Relaxed structures from a DFT study of a single Rh adatom at a B step (with a triangular microfacet), with Ni in every second site of its edge, of Rh(111)

They can include metastable forms and reference structures, such as a clean host or a free molecule. Learned potentials proposed many of the starting structures, and made any amorphous part.

A clean slab (Ni2Rh94, net moment 0.1 μB), relaxed in r2SCAN+rVV10 with the first 48 atoms held:
96
Lattice="10.7147 0 0 0 12.564 0 0 0 24.8" pbc="T T F"
Rh 0 4.569 2
Rh 2.679 4.569 2
Rh 5.357 4.569 2
Rh 8.036 4.569 2
Rh 1.339 6.853 2.404
Rh 4.018 6.853 2.404
Rh 6.697 6.853 2.404
Rh 9.375 6.853 2.404
Rh 0 9.137 2.808
Rh 2.679 9.137 2.808
Rh 5.357 9.137 2.808
Rh 8.036 9.137 2.808
Rh 1.339 11.422 3.212
Rh 4.018 11.422 3.212
Rh 6.697 11.422 3.212
Rh 9.375 11.422 3.212
Rh 0 1.142 3.615
Rh 2.679 1.142 3.615
Rh 5.357 1.142 3.615
Rh 8.036 1.142 3.615
Rh 1.339 3.427 4.019
Rh 4.018 3.427 4.019
Rh 6.697 3.427 4.019
Rh 9.375 3.427 4.019
Rh 0 5.711 4.423
Rh 2.679 5.711 4.423
Rh 5.357 5.711 4.423
Rh 8.036 5.711 4.423
Rh 1.339 7.995 4.827
Rh 4.018 7.995 4.827
Rh 6.697 7.995 4.827
Rh 9.375 7.995 4.827
Rh 0 10.28 5.231
Rh 2.679 10.28 5.231
Rh 5.357 10.28 5.231
Rh 8.036 10.28 5.231
Rh 1.339 0 5.634
Rh 4.018 0 5.634
Rh 6.697 0 5.634
Rh 9.375 0 5.634
Rh 0 2.284 6.038
Rh 2.679 2.284 6.038
Rh 5.357 2.284 6.038
Rh 8.036 2.284 6.038
Rh 1.339 4.569 6.442
Rh 4.018 4.569 6.442
Rh 6.697 4.569 6.442
Rh 9.375 4.569 6.442
Rh 0 6.847 6.818
Rh 2.679 6.847 6.818
Rh 5.357 6.847 6.818
Rh 8.036 6.847 6.818
Rh 1.339 9.127 7.233
Rh 4.018 9.12 7.243
Rh 6.697 9.127 7.233
Rh 9.375 9.12 7.243
Rh -0.001 11.409 7.626
Rh 2.679 11.409 7.626
Rh 5.357 11.409 7.626
Rh 8.037 11.409 7.626
Rh 1.339 1.123 8.04
Rh 4.018 1.13 8.044
Rh 6.697 1.123 8.04
Rh 9.375 1.13 8.044
Rh 0 3.409 8.429
Rh 2.679 3.409 8.429
Rh 5.357 3.409 8.429
Rh 8.036 3.409 8.429
Rh 1.339 5.716 8.825
Rh 4.018 5.72 8.842
Rh 6.697 5.716 8.825
Rh 9.375 5.72 8.842
Rh 2.683 8.021 9.306
Rh 5.353 8.021 9.306
Rh 8.04 8.021 9.306
Rh 10.711 8.021 9.306
Rh 1.339 10.298 9.633
Rh 4.018 10.289 9.628
Rh 6.697 10.298 9.633
Rh 9.375 10.289 9.628
Rh 0 0 10.029
Rh 2.679 0 10.029
Rh 5.357 0 10.029
Rh 8.036 0 10.029
Rh 1.339 2.279 10.427
Rh 4.018 2.284 10.423
Rh 6.697 2.279 10.427
Rh 9.375 2.284 10.423
Rh 2.681 4.551 10.812
Rh 5.355 4.551 10.812
Rh 8.038 4.551 10.812
Rh 10.712 4.551 10.812
Ni 4.018 6.735 11.074
Ni 9.375 6.735 11.074
Rh 1.339 6.774 11.159
Rh 6.697 6.774 11.159

A clean slab (Ni2Rh94), relaxed in PBEsol with the first 48 atoms held:
96
Lattice="10.692 0 0 0 12.5375 0 0 0 24.7477" pbc="T T F"
Rh 0 4.559 1.996
Rh 2.673 4.559 1.996
Rh 5.346 4.559 1.996
Rh 8.019 4.559 1.996
Rh 1.337 6.839 2.399
Rh 4.01 6.839 2.399
Rh 6.683 6.839 2.399
Rh 9.355 6.839 2.399
Rh 0 9.118 2.802
Rh 2.673 9.118 2.802
Rh 5.346 9.118 2.802
Rh 8.019 9.118 2.802
Rh 1.337 11.398 3.205
Rh 4.01 11.398 3.205
Rh 6.683 11.398 3.205
Rh 9.355 11.398 3.205
Rh 0 1.14 3.608
Rh 2.673 1.14 3.608
Rh 5.346 1.14 3.608
Rh 8.019 1.14 3.608
Rh 1.337 3.419 4.011
Rh 4.01 3.419 4.011
Rh 6.683 3.419 4.011
Rh 9.355 3.419 4.011
Rh 0 5.699 4.414
Rh 2.673 5.699 4.414
Rh 5.346 5.699 4.414
Rh 8.019 5.699 4.414
Rh 1.337 7.978 4.817
Rh 4.01 7.978 4.817
Rh 6.683 7.978 4.817
Rh 9.355 7.978 4.817
Rh 0 10.258 5.22
Rh 2.673 10.258 5.22
Rh 5.346 10.258 5.22
Rh 8.019 10.258 5.22
Rh 1.337 0 5.622
Rh 4.01 0 5.622
Rh 6.683 0 5.622
Rh 9.355 0 5.622
Rh 0 2.28 6.026
Rh 2.673 2.28 6.026
Rh 5.346 2.28 6.026
Rh 8.019 2.28 6.026
Rh 1.337 4.559 6.429
Rh 4.01 4.559 6.429
Rh 6.683 4.559 6.429
Rh 9.355 4.559 6.429
Rh 0 6.832 6.799
Rh 2.673 6.832 6.799
Rh 5.346 6.832 6.799
Rh 8.019 6.832 6.799
Rh 1.337 9.102 7.22
Rh 4.01 9.101 7.225
Rh 6.683 9.102 7.22
Rh 9.355 9.101 7.225
Rh -0.001 11.39 7.603
Rh 2.674 11.39 7.603
Rh 5.345 11.39 7.603
Rh 8.02 11.39 7.603
Rh 1.337 1.119 8.022
Rh 4.01 1.126 8.026
Rh 6.683 1.119 8.022
Rh 9.355 1.126 8.026
Rh 0 3.394 8.403
Rh 2.673 3.394 8.403
Rh 5.346 3.394 8.403
Rh 8.019 3.394 8.403
Rh 1.337 5.7 8.799
Rh 4.01 5.695 8.793
Rh 6.683 5.7 8.799
Rh 9.355 5.695 8.793
Rh 2.679 8.002 9.276
Rh 5.34 8.002 9.276
Rh 8.025 8.002 9.276
Rh 10.686 8.002 9.276
Rh 1.337 10.275 9.601
Rh 4.01 10.267 9.597
Rh 6.683 10.275 9.601
Rh 9.355 10.267 9.597
Rh 0.001 12.535 9.999
Rh 2.672 12.535 9.999
Rh 5.347 12.535 9.999
Rh 8.018 12.535 9.999
Rh 1.337 2.283 10.388
Rh 4.01 2.29 10.395
Rh 6.683 2.283 10.388
Rh 9.355 2.29 10.395
Rh 2.676 4.537 10.77
Rh 5.343 4.537 10.77
Rh 8.023 4.537 10.77
Rh 10.689 4.537 10.77
Ni 4.01 6.708 11.02
Ni 9.355 6.708 11.02
Rh 1.337 6.742 11.11
Rh 6.683 6.742 11.11

A clean slab (Ni2Rh94, net moment 1 μB), relaxed in RPBE with the first 48 atoms held:
96
Lattice="10.9002 0 0 0 12.7817 0 0 0 25.2295" pbc="T T F"
Rh 0 4.648 2.035
Rh 2.725 4.648 2.035
Rh 5.45 4.648 2.035
Rh 8.175 4.648 2.035
Rh 1.363 6.972 2.445
Rh 4.088 6.972 2.445
Rh 6.813 6.972 2.445
Rh 9.538 6.972 2.445
Rh 0 9.296 2.856
Rh 2.725 9.296 2.856
Rh 5.45 9.296 2.856
Rh 8.175 9.296 2.856
Rh 1.363 11.62 3.267
Rh 4.088 11.62 3.267
Rh 6.813 11.62 3.267
Rh 9.538 11.62 3.267
Rh 0 1.162 3.678
Rh 2.725 1.162 3.678
Rh 5.45 1.162 3.678
Rh 8.175 1.162 3.678
Rh 1.363 3.486 4.089
Rh 4.088 3.486 4.089
Rh 6.813 3.486 4.089
Rh 9.538 3.486 4.089
Rh 0 5.81 4.5
Rh 2.725 5.81 4.5
Rh 5.45 5.81 4.5
Rh 8.175 5.81 4.5
Rh 1.363 8.134 4.91
Rh 4.088 8.134 4.91
Rh 6.813 8.134 4.91
Rh 9.538 8.134 4.91
Rh 0 10.458 5.321
Rh 2.725 10.458 5.321
Rh 5.45 10.458 5.321
Rh 8.175 10.458 5.321
Rh 1.363 0 5.732
Rh 4.088 0 5.732
Rh 6.813 0 5.732
Rh 9.538 0 5.732
Rh 0 2.324 6.143
Rh 2.725 2.324 6.143
Rh 5.45 2.324 6.143
Rh 8.175 2.324 6.143
Rh 1.363 4.648 6.554
Rh 4.088 4.648 6.554
Rh 6.813 4.648 6.554
Rh 9.538 4.648 6.554
Rh 0 6.963 6.927
Rh 2.725 6.963 6.927
Rh 5.45 6.963 6.927
Rh 8.175 6.963 6.927
Rh 1.363 9.278 7.355
Rh 4.088 9.276 7.363
Rh 6.813 9.278 7.355
Rh 9.538 9.276 7.363
Rh -0.001 11.611 7.746
Rh 2.726 11.611 7.746
Rh 5.449 11.611 7.746
Rh 8.176 11.611 7.746
Rh 1.363 1.14 8.175
Rh 4.088 1.147 8.18
Rh 6.813 1.14 8.175
Rh 9.538 1.147 8.18
Rh 0 3.46 8.564
Rh 2.725 3.46 8.564
Rh 5.45 3.46 8.564
Rh 8.175 3.46 8.564
Rh 1.363 5.814 8.97
Rh 4.088 5.808 8.965
Rh 6.813 5.814 8.97
Rh 9.538 5.808 8.965
Rh 2.73 8.16 9.454
Rh 5.445 8.16 9.454
Rh 8.18 8.16 9.454
Rh 10.896 8.16 9.454
Rh 1.363 10.476 9.782
Rh 4.088 10.467 9.778
Rh 6.813 10.476 9.782
Rh 9.538 10.467 9.778
Rh 0.001 12.778 10.192
Rh 2.724 12.778 10.192
Rh 5.451 12.778 10.192
Rh 8.174 12.778 10.192
Rh 1.363 2.325 10.589
Rh 4.088 2.335 10.595
Rh 6.813 2.325 10.589
Rh 9.538 2.335 10.595
Rh 2.728 4.622 10.979
Rh 5.447 4.622 10.979
Rh 8.178 4.622 10.979
Rh 10.898 4.622 10.979
Ni 4.088 6.841 11.243
Ni 9.538 6.841 11.243
Rh 1.363 6.873 11.33
Rh 6.813 6.873 11.33
